Relaxed surfaces of ScGe (Cmcm)

Miller indices refer to the conventional cell with roughly a = 4.0 Å, b = 10.1 Å, c = 3.8 Å. A slab's termination, or an adsorbate's site, needn't be the most stable one. Unless it was free, the lattice is the bulk crystal's, which may come from another functional.

A (010) slab (6 Ge and 6 Sc atoms), relaxed in r2SCAN:
12
Lattice="3.7676 0 0 0 4.0126 0 0 0 27.7354" pbc="T T F"
Sc 0.942 0 7.585
Ge 2.826 2.006 7.799
Ge 0.942 2.006 9.732
Sc 2.826 0 10.203
Sc 0.942 2.006 12.494
Ge 2.826 0 12.969
Ge 0.942 0 14.766
Sc 2.826 2.006 15.242
Sc 0.942 0 17.532
Ge 2.826 2.006 18.003
Ge 0.942 2.006 19.936
Sc 2.826 0 20.151

A (111) slab (12 Ge and 12 Sc atoms), relaxed in r2SCAN:
24
Lattice="5.4268 0 0 1.4834 5.3005 0 0 0 28.9996" pbc="T T F"
Ge 5.404 0.37 7.363
Sc 1.224 2.939 7.7
Ge 3.919 2.29 8.058
Sc 4.11 5.107 8.207
Ge 5.509 3.13 10.143
Sc 5.235 0.366 10.202
Sc 2.678 2.432 10.797
Ge 3.849 4.968 10.943
Ge 4.04 0.524 12.75
Sc 5.213 3.054 12.882
Sc 2.666 5.106 13.479
Ge 2.367 2.333 13.587
Ge 4.036 3.19 15.413
Sc 3.737 0.417 15.52
Sc 1.19 2.469 16.118
Ge 2.364 4.999 16.25
Ge 2.554 0.555 18.057
Sc 3.726 3.091 18.203
Sc 6.596 5.157 18.798
Ge 0.894 2.393 18.857
Sc 2.293 0.416 20.793
Ge 2.485 3.233 20.941
Sc 5.179 2.584 21.3
Ge 6.426 5.153 21.637

A (131) slab (14 Ge and 14 Sc atoms), relaxed in r2SCAN:
28
Lattice="5.5041 0 0 1.1163 6.5114 0 0 0 28.3385" pbc="T T F"
Sc 3.559 5.574 7.586
Ge 6.307 5.977 7.604
Ge 1.159 1.527 7.701
Sc 3.852 1.843 8.249
Sc 0.991 3.714 9.471
Ge 3.732 4.042 9.801
Ge 5.069 6.309 10.004
Sc 1.164 0.214 10.268
Sc 3.91 1.969 11.707
Ge 1.156 2.367 11.994
Ge 2.46 4.6 12.084
Sc 5.225 4.954 12.383
Sc 1.339 0.226 13.832
Ge 4.088 0.594 14.122
Ge 5.38 2.859 14.217
Sc 2.625 3.228 14.507
Sc 5.36 5.012 15.956
Ge 2.808 1.086 16.345
Ge 2.62 5.365 16.254
Sc 5.558 1.485 16.631
Sc 2.8 3.24 18.071
Ge 5.516 3.656 18.335
Ge 1.348 5.923 18.538
Sc 4.089 6.252 18.867
Sc 5.616 1.61 20.089
Ge 2.804 1.927 20.637
Ge 4.277 3.988 20.735
Sc 1.521 4.391 20.753

A (112) slab (14 Ge and 14 Sc atoms), relaxed in r2SCAN:
28
Lattice="5.4268 0 0 -2.4599 8.3543 0 0 0 26.2109" pbc="T T F"
Sc -1.079 8.291 7.683
Ge 1.688 7.368 7.8
Ge 1.463 2.571 8.092
Sc 4.127 1.697 8.764
Sc 2.677 4.967 9.03
Ge -0.028 4.083 9.448
Ge 3.068 7.603 9.913
Sc 0.262 6.764 10.327
Sc 1.301 1.656 10.821
Ge 3.842 0.764 11.308
Ge 1.59 4.318 11.554
Sc 4.174 3.406 12.006
Sc 2.768 6.691 12.504
Ge -0.105 5.779 12.916
Ge 0.105 1.018 13.295
Sc 2.659 0.105 13.707
Sc 1.253 3.39 14.204
Ge 3.837 2.478 14.657
Ge 1.585 6.032 14.903
Sc -1.301 5.141 15.39
Sc 5.165 0.033 15.884
Ge -0.101 7.548 16.298
Ge 0.028 2.714 16.763
Sc 2.749 1.83 17.181
Sc 1.3 5.1 17.447
Ge 3.964 4.226 18.119
Ge 1.279 7.783 18.411
Sc -1.381 6.86 18.528

A (113) slab (18 Ge and 18 Sc atoms), relaxed in r2SCAN:
36
Lattice="5.4268 0 0 -0.9765 11.8023 0 0 0 25.8819" pbc="T T F"
Ge 3.177 10.596 7.661
Sc 0.408 11.54 7.69
Ge 1.456 2.292 8.469
Sc 4.241 8.106 8.671
Ge 1.616 7.022 8.839
Sc 4.13 1.339 8.977
Sc 2.659 4.506 9.757
Ge 4.536 10.583 9.8
Ge -0.053 3.614 9.983
Sc 1.73 9.619 10.074
Ge 3.037 7.049 10.914
Sc 1.292 1.022 11.034
Sc 0.235 6.122 11.236
Ge 3.829 0.059 11.384
Ge 1.587 3.542 12.182
Sc 4.244 9.282 12.222
Sc 4.161 2.596 12.465
Ge 1.374 8.33 12.532
Ge 0.109 0.014 13.35
Sc 2.749 5.748 13.417
Ge -0.104 4.802 13.7
Sc 1.689 10.865 13.66
Ge 3.081 8.285 14.498
Sc 1.248 2.222 14.645
Sc 0.192 7.322 14.848
Ge 3.873 1.295 14.967
Sc 4.204 10.527 15.808
Ge 1.537 4.73 15.899
Sc 4.251 3.838 16.125
Ge 1.397 9.564 16.082
Sc 2.781 7.005 16.905
Ge 5.295 1.322 17.043
Sc 2.669 0.238 17.211
Ge 0.027 6.052 17.413
Sc 0.099 8.607 18.192
Ge 2.757 9.55 18.221

A (001) slab (8 Ge and 8 Sc atoms), relaxed in r2SCAN:
16
Lattice="4.0126 0 0 2.0063 5.0423 0 0 0 28.0866" pbc="T T F"
Ge 4.013 4.442 7.286
Sc 4.013 1.429 7.48
Ge 2.006 0.927 9.288
Sc 2.006 3.727 9.264
Sc 4.013 1.4 11.208
Ge 4.013 4.137 11.2
Ge 2.006 0.903 13.094
Sc 2.006 3.671 13.083
Sc 4.013 1.371 15.004
Ge 4.013 4.139 14.993
Ge 2.006 0.906 16.886
Sc 2.006 3.642 16.879
Sc 4.013 1.315 18.823
Ge 4.013 4.116 18.799
Sc 2.006 3.613 20.607
Ge 2.006 0.6 20.801

A (081) slab (18 Ge and 18 Sc atoms), relaxed in r2SCAN:
36
Lattice="4.0126 0 0 2.0063 15.8916 0 0 0 26.7784" pbc="T T F"
Ge 4.013 0.598 7.739
Sc 4.013 14.533 7.762
Ge 2.006 12.758 8.589
Sc 4.013 10.876 8.95
Sc 2.006 1.1 9.594
Ge 2.006 9.141 9.728
Ge 2.006 15.1 9.849
Sc 4.013 7.276 10.087
Ge 2.006 5.557 10.875
Sc 4.013 13.446 10.893
Ge 2.006 11.533 10.998
Sc 4.013 3.629 11.195
Sc 4.013 9.88 12.02
Ge 2.006 7.936 12.128
Ge 2.006 2.014 12.171
Sc 4.013 0.076 12.45
Sc 4.013 6.314 13.152
Ge 2.006 4.379 13.268
Ge 4.013 14.339 13.51
Sc 2.006 12.404 13.626
Sc 4.013 2.751 14.329
Ge 2.006 0.813 14.607
Ge 4.013 10.782 14.65
Sc 2.006 8.839 14.758
Sc 2.006 15.089 15.583
Ge 4.013 7.186 15.781
Sc 2.006 5.273 15.885
Ge 4.013 13.161 15.904
Sc 2.006 11.442 16.692
Ge 4.013 3.618 16.929
Ge 4.013 9.578 17.051
Sc 2.006 1.727 17.184
Sc 2.006 7.842 17.829
Ge 4.013 5.961 18.189
Ge 4.013 2.229 19.039
Sc 2.006 4.185 19.017

A (190) slab (20 Ge and 20 Sc atoms), relaxed in r2SCAN:
40
Lattice="3.7676 0 0 0 18.7473 0 0 0 26.3571" pbc="T T F"
Ge 0.942 17.509 7.514
Sc 2.826 0.895 7.72
Ge 0.942 2.757 8.46
Sc 2.826 4.746 8.772
Sc 0.942 15.208 9.134
Ge 2.826 17.22 9.238
Ge 0.942 6.612 9.511
Sc 2.826 8.604 9.781
Sc 0.942 0.243 10.28
Ge 2.826 2.271 10.332
Ge 0.942 10.488 10.512
Sc 2.826 12.531 10.711
Sc 0.942 4.06 11.311
Ge 2.826 6.116 11.363
Ge 0.942 14.327 11.706
Sc 2.826 16.408 11.855
Sc 0.942 7.931 12.322
Ge 2.826 9.995 12.354
Ge 0.942 18.203 12.914
Sc 2.826 1.538 13.026
Sc 0.942 11.784 13.331
Ge 2.826 13.866 13.443
Ge 0.942 3.328 14.003
Sc 2.826 5.392 14.035
Sc 0.942 15.662 14.502
Ge 2.826 17.743 14.651
Ge 0.942 7.206 14.994
Sc 2.826 9.263 15.046
Sc 0.942 0.791 15.646
Ge 2.826 2.834 15.845
Ge 0.942 11.052 16.025
Sc 2.826 13.079 16.077
Sc 0.942 4.719 16.576
Ge 2.826 6.711 16.846
Ge 0.942 14.85 17.119
Sc 2.826 16.862 17.223
Sc 0.942 8.576 17.585
Ge 2.826 10.565 17.897
Sc 0.942 12.428 18.637
Ge 2.826 14.561 18.843

A (113) slab (18 Ge and 18 Sc atoms), relaxed in r2SCAN:
36
Lattice="5.4268 0 0 -0.9765 11.8023 0 0 0 24.8027" pbc="T T F"
Ge 4.407 10.519 7.38
Ge 0.174 3.56 7.708
Sc 2.845 4.48 7.74
Sc 1.73 9.683 7.8
Ge 2.856 7.096 8.445
Sc 1.185 0.994 8.608
Ge 3.923 0.097 8.878
Sc 0.163 6.088 9.026
Ge 1.548 3.504 9.838
Sc 4.23 9.258 9.892
Sc 4.182 2.601 10.139
Ge 1.398 8.301 10.154
Ge 0.076 0.006 11.018
Sc 2.773 5.779 11.046
Sc 1.701 10.859 11.34
Ge -0.124 4.799 11.441
Ge 3.112 8.278 12.245
Sc 1.249 2.218 12.29
Sc 0.235 7.328 12.513
Ge 3.798 1.269 12.558
Ge 1.608 4.748 13.361
Sc 4.233 10.49 13.463
Sc 4.137 3.768 13.756
Ge 1.408 9.54 13.784
Ge 0.086 1.246 14.648
Sc 2.728 6.945 14.664
Sc 2.68 0.288 14.91
Ge -0.065 6.043 14.965
Sc 1.32 3.459 15.777
Ge 2.987 9.45 15.924
Sc 0.298 8.553 16.194
Ge 4.054 2.45 16.357
Sc 4.203 11.666 17.002
Sc 4.066 5.067 17.063
Ge 1.309 5.987 17.094
Ge 1.526 10.83 17.423

A (081) slab (18 Ge and 18 Sc atoms), relaxed in r2SCAN:
36
Lattice="4.0126 0 0 2.0063 15.8916 0 0 0 25.583" pbc="T T F"
Ge 4.013 0.473 7.542
Sc 4.013 14.502 7.761
Ge 4.012 2.868 8.397
Sc 2.006 4.585 8.493
Ge 2.006 12.778 8.598
Sc 4.013 10.888 8.929
Sc 2.006 1.269 9.54
Ge 2.006 9.133 9.647
Ge 2.006 15.161 9.804
Sc 4.013 7.217 10.017
Sc 4.013 13.464 10.877
Ge 2.007 5.588 11.01
Ge 2.006 11.53 10.981
Sc 4.013 3.635 11.151
Sc 4.012 9.87 11.97
Ge 2.006 7.945 12.095
Ge 2.007 2.028 12.239
Sc 4.013 0.079 12.434
Sc 4.012 6.321 13.149
Ge 2.006 4.372 13.344
Ge 4.013 14.346 13.488
Sc 2.006 12.421 13.613
Sc 4.012 2.764 14.432
Ge 2.006 0.812 14.573
Ge 4.013 10.762 14.602
Sc 2.006 8.827 14.706
Sc 2.006 15.074 15.566
Ge 4.013 7.13 15.779
Ge 4.012 13.159 15.936
Sc 2.007 5.131 16.043
Sc 2.006 11.404 16.654
Ge 4.012 9.513 16.985
Sc 2.007 1.815 17.089
Ge 4.013 3.532 17.186
Sc 2.006 7.789 17.822
Ge 4.013 5.926 18.041
